Relaxed structures from a DFT study of Pd at the (10-12)[1-210] symmetric tilt grain boundary in hcp Ru

They can include metastable forms and reference structures, such as a clean host or a free molecule. Learned potentials proposed many of the starting structures, and made any amorphous part.

A periodic cell (PdRu95), relaxed in r2SCAN:
96
Lattice="10.8164 0 0 -5.4082 9.3673 0 0 0 12.787" pbc="T T T"
Pd -0.002 1.56 1.064
Ru 2.721 1.557 1.065
Ru 5.406 1.56 1.064
Ru 8.092 1.556 1.064
Ru -1.359 3.92 1.064
Ru 1.356 3.92 1.065
Ru 4.055 3.903 1.064
Ru 6.757 3.903 1.064
Ru -2.705 6.245 1.064
Ru -0.002 6.245 1.064
Ru 2.701 6.245 1.064
Ru 5.406 6.244 1.064
Ru -4.045 8.573 1.064
Ru -1.353 8.586 1.064
Ru 1.35 8.585 1.064
Ru 4.041 8.573 1.065
Ru 1.358 0.776 3.225
Ru 4.058 0.781 3.198
Ru 6.754 0.781 3.198
Ru 9.454 0.776 3.225
Ru -0.002 3.132 3.224
Ru 2.701 3.122 3.192
Ru 5.406 3.123 3.198
Ru 8.111 3.122 3.192
Ru -1.357 5.467 3.197
Ru 1.352 5.467 3.197
Ru 4.054 5.464 3.197
Ru 6.757 5.464 3.197
Ru -2.705 7.803 3.197
Ru -0.003 7.806 3.197
Ru 2.701 7.803 3.197
Ru 5.405 7.808 3.192
Ru -0.002 1.56 5.332
Ru 2.704 1.559 5.326
Ru 5.406 1.561 5.328
Ru 8.108 1.559 5.327
Ru -1.354 3.905 5.326
Ru 1.35 3.905 5.327
Ru 4.053 3.901 5.326
Ru 6.76 3.902 5.326
Ru -2.707 6.244 5.327
Ru -0.002 6.244 5.325
Ru 2.703 6.244 5.327
Ru 5.406 6.246 5.326
Ru -4.056 8.585 5.326
Ru -1.354 8.585 5.326
Ru 1.35 8.585 5.325
Ru 4.052 8.585 5.326
Ru 1.351 0.78 7.458
Ru 4.053 0.78 7.458
Ru 6.758 0.78 7.458
Ru 9.461 0.78 7.458
Ru -0.002 3.123 7.458
Ru 2.702 3.122 7.458
Ru 5.406 3.123 7.458
Ru 8.109 3.123 7.457
Ru -1.355 5.464 7.458
Ru 1.35 5.464 7.458
Ru 4.054 5.464 7.458
Ru 6.757 5.464 7.458
Ru -2.707 7.806 7.458
Ru -0.002 7.806 7.458
Ru 2.702 7.806 7.458
Ru 5.406 7.805 7.458
Ru -0.001 1.56 9.583
Ru 2.704 1.559 9.589
Ru 5.406 1.561 9.588
Ru 8.108 1.56 9.589
Ru -1.354 3.905 9.589
Ru 1.35 3.905 9.589
Ru 4.053 3.902 9.59
Ru 6.76 3.902 9.59
Ru -2.707 6.244 9.588
Ru -0.002 6.244 9.59
Ru 2.703 6.244 9.588
Ru 5.406 6.246 9.59
Ru -4.056 8.585 9.589
Ru -1.354 8.586 9.59
Ru 1.35 8.585 9.59
Ru 4.052 8.585 9.589
Ru 1.358 0.776 11.69
Ru 4.058 0.781 11.717
Ru 6.754 0.781 11.717
Ru 9.454 0.776 11.691
Ru -0.003 3.132 11.691
Ru 2.701 3.122 11.723
Ru 5.406 3.123 11.717
Ru 8.111 3.122 11.724
Ru -1.357 5.467 11.718
Ru 1.352 5.467 11.718
Ru 4.054 5.464 11.718
Ru 6.757 5.464 11.718
Ru -2.705 7.803 11.718
Ru -0.002 7.806 11.719
Ru 2.701 7.803 11.718
Ru 5.406 7.808 11.723

A periodic cell (PdRu96), relaxed in r2SCAN:
97
Lattice="10.8164 0 0 -5.4082 9.3673 0 0 0 12.787" pbc="T T T"
Ru 0.055 1.407 1.1
Ru 2.728 1.41 1.086
Ru 5.457 1.391 1.099
Ru 8.155 1.393 1.109
Ru -1.291 3.74 1.1
Ru 1.403 3.739 1.091
Ru 4.08 3.756 1.075
Ru 6.839 3.764 1.065
Ru -2.659 6.082 1.082
Ru 0.047 6.054 1.087
Ru 2.755 6.052 1.076
Ru 5.462 6.084 1.081
Ru -4.009 8.418 1.083
Ru -1.319 8.41 1.051
Ru 1.396 8.426 1.099
Ru 4.139 8.433 1.067
Ru 4.01 0.548 3.123
Ru 5.48 3.075 3.082
Ru -0.049 7.595 3.129
Ru 2.855 7.604 3.09
Ru 1.372 0.605 3.206
Ru 6.79 0.607 3.244
Ru 9.51 0.602 3.21
Ru 0.051 2.96 3.236
Ru 2.746 2.965 3.228
Ru 8.147 2.964 3.21
Ru -1.325 5.282 3.208
Ru 1.402 5.287 3.226
Ru 4.106 5.301 3.191
Ru 6.811 5.3 3.216
Ru -2.656 7.641 3.198
Ru 5.458 7.644 3.215
Ru 5.019 1.747 5.009
Ru 1.485 7.9 5.028
Ru 8.296 1.474 5.286
Ru 0.033 1.377 5.353
Ru 2.638 1.356 5.36
Ru -1.328 3.735 5.354
Ru 1.385 3.73 5.362
Ru 6.799 3.726 5.364
Ru 4.088 3.877 5.413
Ru -0.033 6.007 5.357
Ru 2.851 6.002 5.407
Ru -2.652 6.086 5.362
Ru 5.44 6.071 5.365
Ru -3.999 8.423 5.362
Ru -1.348 8.396 5.352
Ru 4.088 8.42 5.364
Ru 6.303 0.351 6.045
Ru 1.394 0.623 7.502
Ru 4.072 0.619 7.51
Ru 9.549 0.632 7.497
Ru 0.039 2.954 7.494
Ru 2.755 2.954 7.493
Ru 5.44 2.959 7.503
Ru 8.191 2.983 7.497
Ru -1.3 5.294 7.5
Ru 1.396 5.307 7.494
Ru 4.118 5.311 7.544
Ru 6.814 5.293 7.497
Ru -2.659 7.64 7.509
Ru 0.038 7.619 7.505
Ru 2.744 7.627 7.504
Ru 5.453 7.652 7.496
Pd 6.955 0.699 8.127
Ru 0.079 1.394 9.638
Ru 2.758 1.396 9.634
Ru 1.406 3.743 9.604
Ru 4.115 3.743 9.632
Ru 6.814 3.732 9.621
Ru -1.292 3.768 9.637
Ru -2.649 6.08 9.62
Ru 0.05 6.088 9.632
Ru 2.761 6.087 9.633
Ru 5.473 6.09 9.615
Ru -4.005 8.429 9.619
Ru -1.288 8.433 9.622
Ru 4.101 8.431 9.622
Ru 5.34 1.471 9.773
Ru 8.368 1.516 9.833
Ru 1.408 8.285 9.774
Ru 2.749 2.965 11.741
Ru 1.403 5.295 11.742
Ru 4.115 5.306 11.74
Ru 6.814 5.305 11.75
Ru -2.66 7.641 11.748
Ru 5.463 7.645 11.749
Ru 1.409 0.617 11.752
Ru 4.083 0.614 11.788
Ru 6.818 0.623 11.752
Ru 9.558 0.606 11.804
Ru 0.062 2.967 11.755
Ru 5.457 2.991 11.786
Ru 8.174 3.004 11.802
Ru -1.298 5.307 11.752
Ru 0.035 7.626 11.787
Ru 2.78 7.626 11.787

A periodic cell (Ru96), relaxed in r2SCAN:
96
Lattice="10.8164 0 0 -5.4082 9.3673 0 0 0 12.787" pbc="T T T"
Ru 0.04 1.393 1.076
Ru 2.744 1.393 1.076
Ru 5.449 1.393 1.076
Ru 8.153 1.393 1.076
Ru -1.312 3.735 1.076
Ru 1.392 3.735 1.076
Ru 4.097 3.735 1.076
Ru 6.801 3.735 1.076
Ru -2.664 6.077 1.076
Ru 0.04 6.077 1.076
Ru 2.745 6.077 1.076
Ru 5.449 6.077 1.076
Ru -4.016 8.418 1.076
Ru -1.312 8.418 1.076
Ru 1.392 8.418 1.076
Ru 4.096 8.418 1.076
Ru 1.392 0.613 3.207
Ru 4.096 0.613 3.207
Ru 6.8 0.613 3.208
Ru 9.505 0.613 3.207
Ru 0.04 2.955 3.207
Ru 2.744 2.955 3.207
Ru 5.448 2.955 3.207
Ru 8.152 2.955 3.207
Ru -1.312 5.296 3.207
Ru 1.392 5.297 3.207
Ru 4.096 5.297 3.207
Ru 6.8 5.297 3.207
Ru -2.664 7.638 3.207
Ru 0.04 7.638 3.207
Ru 2.744 7.638 3.207
Ru 5.448 7.638 3.207
Ru 0.041 1.393 5.339
Ru 2.744 1.393 5.339
Ru 5.449 1.393 5.339
Ru 8.153 1.393 5.339
Ru -1.312 3.735 5.339
Ru 1.393 3.735 5.338
Ru 4.097 3.735 5.339
Ru 6.801 3.735 5.338
Ru -2.664 6.077 5.339
Ru 0.041 6.077 5.339
Ru 2.745 6.077 5.339
Ru 5.449 6.077 5.339
Ru -4.016 8.418 5.339
Ru -1.312 8.418 5.338
Ru 1.392 8.419 5.339
Ru 4.097 8.418 5.338
Ru 1.392 0.613 7.469
Ru 4.096 0.613 7.47
Ru 6.801 0.613 7.47
Ru 9.504 0.613 7.47
Ru 0.04 2.955 7.469
Ru 2.744 2.955 7.469
Ru 5.448 2.955 7.47
Ru 8.152 2.955 7.47
Ru -1.312 5.297 7.469
Ru 1.392 5.297 7.469
Ru 4.096 5.296 7.469
Ru 6.8 5.297 7.47
Ru -2.664 7.638 7.47
Ru 0.04 7.639 7.47
Ru 2.744 7.639 7.47
Ru 5.448 7.638 7.47
Ru 0.041 1.393 9.601
Ru 2.744 1.393 9.601
Ru 5.448 1.393 9.601
Ru 8.153 1.393 9.601
Ru -1.312 3.735 9.601
Ru 1.392 3.735 9.601
Ru 4.097 3.735 9.601
Ru 6.801 3.735 9.601
Ru -2.664 6.077 9.601
Ru 0.04 6.077 9.601
Ru 2.745 6.077 9.601
Ru 5.449 6.077 9.601
Ru -4.016 8.418 9.601
Ru -1.312 8.418 9.601
Ru 1.392 8.418 9.601
Ru 4.096 8.418 9.601
Ru 1.392 0.613 11.732
Ru 4.096 0.613 11.732
Ru 6.8 0.613 11.732
Ru 9.504 0.613 11.732
Ru 0.04 2.955 11.732
Ru 2.744 2.955 11.732
Ru 5.448 2.955 11.732
Ru 8.152 2.955 11.732
Ru -1.312 5.296 11.732
Ru 1.392 5.297 11.732
Ru 4.096 5.297 11.732
Ru 6.8 5.296 11.732
Ru -2.664 7.638 11.732
Ru 0.04 7.638 11.732
Ru 2.744 7.638 11.732
Ru 5.448 7.638 11.732

A periodic cell (PdRu127), relaxed in r2SCAN with the first 24 atoms held:
128
Lattice="5.4082 6.3328 0 -5.4082 6.3328 0 0 0 25.3881" pbc="T T T"
Ru 0 1.257 0
Ru -2.704 3.847 0
Ru 0 3.847 0
Ru 2.704 3.847 0
Ru -2.704 7.59 0
Ru 0 7.59 0
Ru 2.704 7.59 0
Ru 0 10.18 0
Ru -4.056 5.699 1.309
Ru -1.352 5.699 1.309
Ru 1.352 5.699 1.309
Ru 4.056 5.699 1.309
Ru -1.352 2.967 1.952
Ru 1.352 2.968 1.952
Ru -1.352 9.3 1.952
Ru 1.352 9.3 1.952
Ru -1.352 2.967 23.436
Ru 1.352 2.968 23.436
Ru -1.352 9.3 23.436
Ru 1.352 9.3 23.436
Ru -4.056 5.699 24.079
Ru -1.352 5.699 24.079
Ru 1.352 5.699 24.079
Ru 4.056 5.699 24.079
Ru 0.001 0.971 2.918
Ru -2.704 7.302 2.922
Ru 0 7.303 2.918
Ru 2.704 7.304 2.917
Ru -2.704 4.723 3.442
Ru 0.001 4.723 3.443
Ru 2.705 4.723 3.442
Ru 0.001 11.056 3.442
Ru -1.353 2.734 4.527
Ru 1.351 2.732 4.53
Ru -1.351 9.065 4.53
Ru 1.353 9.067 4.527
Ru -4.056 6.477 5.021
Ru -1.351 6.477 5.021
Ru 1.353 6.475 5.021
Ru 4.057 6.475 5.021
Ru -2.703 4.459 6.075
Ru 0 4.463 6.071
Ru 2.705 4.46 6.072
Ru 0.002 10.795 6.071
Ru 0.001 1.86 6.619
Ru -2.703 8.194 6.616
Ru 0.001 8.193 6.619
Ru 2.705 8.196 6.615
Ru -4.056 6.182 7.667
Ru -1.351 6.182 7.667
Ru 1.353 6.185 7.66
Ru 4.057 6.184 7.66
Ru -1.349 3.593 8.16
Ru 1.354 3.594 8.156
Ru -1.35 9.926 8.156
Ru 1.354 9.926 8.159
Ru -2.703 7.929 9.246
Ru 2.706 7.93 9.241
Ru 0.007 1.601 9.252
Ru -0.004 7.934 9.252
Ru 2.706 5.363 9.746
Ru -2.702 5.347 9.776
Ru 0.005 5.352 9.775
Ru -0.003 11.685 9.776
Ru 1.356 3.348 10.732
Ru -1.349 3.359 10.741
Ru -1.354 9.68 10.732
Ru 1.351 9.692 10.74
Ru -4.057 6.956 11.383
Ru -1.346 6.957 11.383
Ru 1.344 6.999 11.355
Ru 4.069 7 11.355
Ru 0.01 2.488 12.695
Pd 2.707 5.035 12.693
Ru -2.701 5.074 12.692
Ru -0.017 5.072 12.691
Ru -2.702 8.781 12.694
Ru -0.002 8.821 12.694
Ru 2.705 8.817 12.694
Ru 0.023 11.404 12.691
Ru -4.058 6.955 14.004
Ru -1.347 6.956 14.004
Ru 1.343 6.997 14.032
Ru 4.069 6.998 14.033
Ru -1.348 3.36 14.647
Ru 1.352 9.694 14.648
Ru 1.358 3.349 14.656
Ru -1.354 9.682 14.656
Ru -2.702 5.348 15.615
Ru 0.006 5.352 15.615
Ru 2.707 5.364 15.643
Ru -0.003 11.685 15.615
Ru 0.007 1.602 16.134
Ru -2.702 7.93 16.14
Ru -0.004 7.935 16.134
Ru 2.706 7.931 16.145
Ru -1.35 3.593 17.229
Ru 1.353 3.594 17.233
Ru -1.351 9.926 17.233
Ru 1.353 9.926 17.229
Ru -4.055 6.184 17.721
Ru -1.35 6.184 17.721
Ru 1.354 6.186 17.728
Ru 4.057 6.187 17.728
Ru 0.002 1.86 18.77
Ru -2.702 8.194 18.772
Ru 0.002 8.193 18.77
Ru 2.705 8.196 18.774
Ru -2.703 4.46 19.312
Ru -0.001 4.463 19.315
Ru 2.705 4.461 19.315
Ru 0.002 10.796 19.315
Ru -4.056 6.476 20.367
Ru -1.351 6.476 20.366
Ru 1.353 6.474 20.367
Ru 4.057 6.474 20.367
Ru -1.352 2.735 20.861
Ru 1.353 2.733 20.858
Ru -1.35 9.066 20.858
Ru 1.354 9.068 20.861
Ru -2.703 4.723 21.946
Ru 0.001 4.723 21.947
Ru 2.705 4.723 21.947
Ru 0.001 11.056 21.947
Ru 0 0.971 22.468
Ru -2.704 7.303 22.465
Ru 0 7.304 22.468
Ru 2.704 7.305 22.469

A periodic cell (PdRu127), relaxed in r2SCAN with the first 24 atoms held:
128
Lattice="5.4082 6.3328 0 -5.4082 6.3328 0 0 0 25.3881" pbc="T T T"
Ru 0 1.257 0
Ru -2.704 3.847 0
Ru 0 3.847 0
Ru 2.704 3.847 0
Ru -2.704 7.59 0
Ru 0 7.59 0
Ru 2.704 7.59 0
Ru 0 10.18 0
Ru -4.056 5.699 1.309
Ru -1.352 5.699 1.309
Ru 1.352 5.699 1.309
Ru 4.056 5.699 1.309
Ru -1.352 2.967 1.952
Ru 1.352 2.968 1.952
Ru -1.352 9.3 1.952
Ru 1.352 9.3 1.952
Ru -1.352 2.967 23.436
Ru 1.352 2.968 23.436
Ru -1.352 9.3 23.436
Ru 1.352 9.3 23.436
Ru -4.056 5.699 24.079
Ru -1.352 5.699 24.079
Ru 1.352 5.699 24.079
Ru 4.056 5.699 24.079
Ru 0 0.974 2.917
Ru -2.704 7.306 2.917
Ru 0 7.306 2.917
Ru 2.705 7.307 2.917
Ru -2.703 4.726 3.442
Ru 0.001 4.726 3.441
Ru 2.705 4.728 3.441
Ru 0 11.061 3.442
Ru -1.352 2.737 4.529
Ru 1.353 2.737 4.531
Ru -1.352 9.069 4.531
Ru 1.351 9.07 4.531
Ru -4.057 6.481 5.02
Ru -1.351 6.481 5.024
Ru 1.354 6.481 5.02
Ru 4.057 6.479 5.023
Ru -2.703 4.469 6.072
Ru 0.001 4.468 6.072
Ru 2.704 4.465 6.073
Ru 0.002 10.798 6.073
Ru 0.001 1.868 6.618
Ru -2.703 8.196 6.616
Ru 0.001 8.197 6.616
Ru 2.706 8.201 6.618
Ru -4.059 6.189 7.661
Ru -1.351 6.19 7.663
Ru 1.357 6.189 7.662
Ru 4.058 6.189 7.667
Ru -1.35 3.594 8.162
Ru 1.348 3.605 8.171
Ru -1.35 9.934 8.162
Ru 1.36 9.938 8.171
Ru -2.707 7.956 9.234
Ru 0.006 7.956 9.235
Ru -0.001 1.607 9.255
Ru 2.709 7.94 9.255
Ru -2.723 5.351 9.741
Ru 0.023 5.351 9.741
Ru 2.702 5.359 9.765
Ru 0.006 11.692 9.764
Ru -1.351 3.387 10.744
Ru 1.351 3.36 10.75
Ru -1.351 9.718 10.734
Ru 1.355 9.692 10.75
Ru -4.072 6.943 11.387
Pd -1.349 6.927 11.376
Ru 1.373 6.942 11.387
Ru 4.059 6.942 11.397
Ru -0.005 2.456 12.691
Ru 2.707 5.061 12.704
Ru -2.697 8.803 12.693
Ru -0.001 8.803 12.693
Ru 2.716 8.789 12.691
Ru 0.004 11.395 12.705
Ru -2.709 5.01 12.774
Ru 0.012 5.011 12.773
Ru -4.052 6.953 14.008
Ru 1.353 6.953 14.009
Ru 4.058 6.953 14.017
Ru -1.35 6.997 14.058
Ru -1.35 3.341 14.647
Ru 1.35 3.355 14.633
Ru 1.359 9.687 14.633
Ru -1.35 9.673 14.652
Ru -2.703 5.34 15.617
Ru 0.003 5.34 15.617
Ru 2.704 5.344 15.617
Ru 0.005 11.676 15.616
Ru 0.006 1.589 16.141
Ru 2.702 7.922 16.141
Ru -2.699 7.922 16.151
Ru -0.001 7.922 16.151
Ru -1.351 3.582 17.226
Ru 1.353 3.585 17.218
Ru -1.351 9.919 17.229
Ru 1.354 9.918 17.218
Ru -4.056 6.179 17.723
Ru -1.351 6.176 17.723
Ru 1.354 6.179 17.723
Ru 4.058 6.176 17.718
Ru 0.002 1.858 18.773
Ru -2.704 8.19 18.775
Ru 0.003 8.19 18.775
Ru 2.705 8.191 18.773
Ru -2.704 4.457 19.312
Ru 0.001 4.457 19.312
Ru 2.705 4.457 19.314
Ru 0 10.79 19.314
Ru -4.054 6.469 20.364
Ru -1.351 6.469 20.365
Ru 1.352 6.469 20.364
Ru 4.057 6.472 20.365
Ru -1.351 2.728 20.855
Ru 1.353 2.729 20.857
Ru -1.351 9.063 20.859
Ru 1.353 9.062 20.858
Ru -2.704 4.722 21.946
Ru 0.001 4.721 21.945
Ru 2.705 4.721 21.946
Ru 0.001 11.054 21.945
Ru 0 0.97 22.468
Ru -2.704 7.303 22.468
Ru 0 7.303 22.467
Ru 2.705 7.303 22.467

A periodic cell (PdRu127), relaxed in r2SCAN with the first 24 atoms held:
128
Lattice="5.4082 6.3328 0 -5.4082 6.3328 0 0 0 25.3881" pbc="T T T"
Ru 0 1.257 0
Ru -2.704 3.847 0
Ru 0 3.847 0
Ru 2.704 3.847 0
Ru -2.704 7.59 0
Ru 0 7.59 0
Ru 2.704 7.59 0
Ru 0 10.18 0
Ru -4.056 5.699 1.309
Ru -1.352 5.699 1.309
Ru 1.352 5.699 1.309
Ru 4.056 5.699 1.309
Ru -1.352 2.967 1.952
Ru 1.352 2.968 1.952
Ru -1.352 9.3 1.952
Ru 1.352 9.3 1.952
Ru -1.352 2.967 23.436
Ru 1.352 2.968 23.436
Ru -1.352 9.3 23.436
Ru 1.352 9.3 23.436
Ru -4.056 5.699 24.079
Ru -1.352 5.699 24.079
Ru 1.352 5.699 24.079
Ru 4.056 5.699 24.079
Ru 0 0.976 2.915
Ru -2.704 7.306 2.918
Ru 0.001 7.306 2.918
Ru 2.705 7.308 2.915
Ru -2.704 4.73 3.441
Ru 0.001 4.73 3.44
Ru 2.704 4.728 3.441
Ru 0.001 11.061 3.441
Ru -1.352 2.736 4.53
Ru 1.351 2.738 4.529
Ru -1.352 9.068 4.53
Ru 1.352 9.071 4.529
Ru -4.056 6.478 5.027
Ru -1.352 6.478 5.02
Ru 1.353 6.478 5.027
Ru 4.057 6.48 5.022
Ru -2.705 4.468 6.072
Ru 0.002 4.468 6.072
Ru 2.706 4.464 6.066
Ru -0.001 10.797 6.065
Ru 0.001 1.872 6.614
Ru -2.702 8.202 6.614
Ru 0 8.202 6.614
Ru 2.706 8.205 6.614
Ru -4.041 6.202 7.674
Ru -1.351 6.187 7.668
Ru 1.339 6.202 7.674
Ru 4.058 6.19 7.659
Ru -1.35 9.946 8.131
Ru -1.35 3.598 8.161
Ru 1.357 3.601 8.166
Ru 1.351 9.934 8.166
Ru -2.71 7.921 9.236
Ru 0.009 7.922 9.236
Ru 0.003 1.613 9.253
Ru 2.704 7.946 9.252
Ru 2.692 5.392 9.729
Ru 0.015 11.726 9.728
Ru -2.695 5.354 9.775
Ru -0.006 5.355 9.775
Ru -1.351 3.356 10.74
Ru 1.344 3.372 10.748
Pd -1.351 9.737 10.75
Ru 1.361 9.704 10.748
Ru -4.058 6.939 11.392
Ru -1.35 6.939 11.418
Ru 1.359 6.939 11.392
Ru 4.059 6.931 11.394
Ru 0.002 2.469 12.692
Ru -2.7 5.057 12.699
Ru 0.003 5.057 12.699
Ru -2.727 8.797 12.702
Ru 0.028 8.797 12.702
Ru 2.708 8.802 12.692
Ru 2.698 5.067 12.759
Ru 0.012 11.399 12.758
Ru -4.051 6.959 14.005
Ru -1.35 6.956 14.019
Ru 1.351 6.959 14.005
Ru 4.058 6.966 14.017
Ru -1.35 3.346 14.647
Ru -1.35 9.67 14.645
Ru 1.351 3.343 14.654
Ru 1.357 9.676 14.654
Ru -2.703 5.343 15.62
Ru 0.002 5.343 15.62
Ru 2.706 5.338 15.617
Ru 0.001 11.671 15.616
Ru 0.001 1.592 16.147
Ru -2.703 7.926 16.144
Ru 0.002 7.926 16.144
Ru 2.706 7.924 16.146
Ru -1.351 3.586 17.229
Ru 1.353 3.587 17.23
Ru -1.351 9.921 17.226
Ru 1.353 9.919 17.23
Ru -4.055 6.178 17.723
Ru -1.351 6.177 17.721
Ru 1.354 6.178 17.723
Ru 4.058 6.178 17.721
Ru 0.001 1.857 18.776
Ru -2.702 8.19 18.775
Ru 0.001 8.19 18.775
Ru 2.706 8.19 18.776
Ru -2.703 4.457 19.314
Ru 0.001 4.457 19.314
Ru 2.705 4.457 19.314
Ru 0 10.79 19.314
Ru -4.055 6.469 20.364
Ru -1.351 6.47 20.365
Ru 1.353 6.469 20.364
Ru 4.057 6.47 20.365
Ru -1.351 2.73 20.86
Ru 1.353 2.73 20.859
Ru -1.351 9.063 20.859
Ru 1.353 9.062 20.859
Ru -2.704 4.721 21.946
Ru 0.001 4.721 21.946
Ru 2.705 4.722 21.946
Ru 0.001 11.055 21.947
Ru 0.001 0.971 22.467
Ru -2.704 7.304 22.469
Ru 0 7.303 22.468
Ru 2.704 7.303 22.467

A periodic cell (PdRu127), relaxed in r2SCAN with the first 24 atoms held:
128
Lattice="5.4082 6.3328 0 -5.4082 6.3328 0 0 0 25.3881" pbc="T T T"
Ru 0 1.257 0
Ru -2.704 3.847 0
Ru 0 3.847 0
Ru 2.704 3.847 0
Ru -2.704 7.59 0
Ru 0 7.59 0
Ru 2.704 7.59 0
Ru 0 10.18 0
Ru -4.056 5.699 1.309
Ru -1.352 5.699 1.309
Ru 1.352 5.699 1.309
Ru 4.056 5.699 1.309
Ru -1.352 2.967 1.952
Ru 1.352 2.968 1.952
Ru -1.352 9.3 1.952
Ru 1.352 9.3 1.952
Ru -1.352 2.967 23.436
Ru 1.352 2.968 23.436
Ru -1.352 9.3 23.436
Ru 1.352 9.3 23.436
Ru -4.056 5.699 24.079
Ru -1.352 5.699 24.079
Ru 1.352 5.699 24.079
Ru 4.056 5.699 24.079
Ru 0 0.974 2.916
Ru -2.704 7.304 2.921
Ru 0.001 7.307 2.916
Ru 2.705 7.303 2.923
Ru -2.704 4.723 3.443
Ru 2.705 4.725 3.445
Ru 0 4.723 3.451
Ru 0.001 11.056 3.451
Ru -1.351 2.735 4.53
Ru 1.354 2.734 4.526
Ru -1.354 9.067 4.525
Ru 1.351 9.068 4.53
Ru -4.056 6.479 5.019
Ru -1.351 6.479 5.019
Ru 1.352 6.482 5.022
Ru 4.058 6.482 5.023
Ru -2.703 4.465 6.075
Ru -0.008 4.475 6.082
Ru 2.705 4.466 6.074
Ru 0.01 10.808 6.082
Ru 0.005 1.867 6.624
Ru -2.702 8.22 6.59
Ru -0.003 8.2 6.624
Ru 2.705 8.198 6.618
Ru -4.055 6.172 7.661
Ru -1.35 6.172 7.661
Ru 1.352 6.191 7.669
Ru 4.059 6.19 7.67
Ru 1.35 3.62 8.147
Ru -1.346 9.952 8.147
Ru -1.353 3.592 8.164
Ru 1.357 9.925 8.163
Ru -0.012 1.611 9.257
Pd -2.703 7.927 9.266
Ru 0.016 7.944 9.256
Ru 2.706 7.937 9.256
Ru -2.703 5.331 9.808
Ru -0.003 5.369 9.771
Ru 2.705 5.359 9.769
Ru 0.008 11.702 9.771
Ru -1.346 3.357 10.746
Ru 1.347 9.689 10.745
Ru 1.336 3.392 10.75
Ru -1.334 9.726 10.751
Ru -4.063 6.919 11.426
Ru -1.339 6.919 11.425
Ru 1.356 6.951 11.391
Ru 4.058 6.952 11.391
Ru 0.006 2.466 12.695
Ru -2.701 5.054 12.718
Ru 0.011 5.053 12.691
Ru 2.708 5.058 12.719
Ru -2.701 8.804 12.675
Ru 0 8.799 12.695
Ru 2.707 8.802 12.695
Ru -0.005 11.386 12.692
Ru -4.054 6.952 14.02
Ru -1.35 6.953 14.02
Ru 1.354 6.954 14.012
Ru 4.059 6.954 14.012
Ru -1.35 3.344 14.648
Ru 1.359 3.342 14.646
Ru -1.355 9.674 14.645
Ru 1.354 9.677 14.649
Ru -2.702 5.341 15.62
Ru 0.003 5.34 15.617
Ru 2.706 5.341 15.615
Ru 0 11.673 15.617
Ru 0.002 1.59 16.141
Ru -2.702 7.921 16.138
Ru 0.001 7.923 16.141
Ru 2.706 7.926 16.141
Ru -1.351 3.584 17.229
Ru 1.353 3.585 17.228
Ru -1.351 9.918 17.229
Ru 1.353 9.917 17.229
Ru -4.055 6.176 17.722
Ru -1.35 6.176 17.722
Ru 1.354 6.177 17.722
Ru 4.058 6.177 17.722
Ru 0.002 1.856 18.773
Ru -2.703 8.188 18.772
Ru 0.001 8.188 18.773
Ru 2.706 8.188 18.772
Ru -2.703 4.456 19.313
Ru 0.001 4.456 19.313
Ru 2.705 4.456 19.313
Ru 0.001 10.788 19.313
Ru -4.055 6.469 20.364
Ru -1.351 6.469 20.365
Ru 1.353 6.469 20.364
Ru 4.057 6.468 20.364
Ru -1.351 2.729 20.858
Ru 1.353 2.729 20.858
Ru -1.351 9.062 20.858
Ru 1.353 9.062 20.858
Ru -2.703 4.721 21.946
Ru 0.001 4.721 21.946
Ru 2.705 4.721 21.946
Ru 0.001 11.054 21.946
Ru 0.001 0.97 22.467
Ru -2.704 7.303 22.468
Ru 0 7.302 22.466
Ru 2.705 7.302 22.468
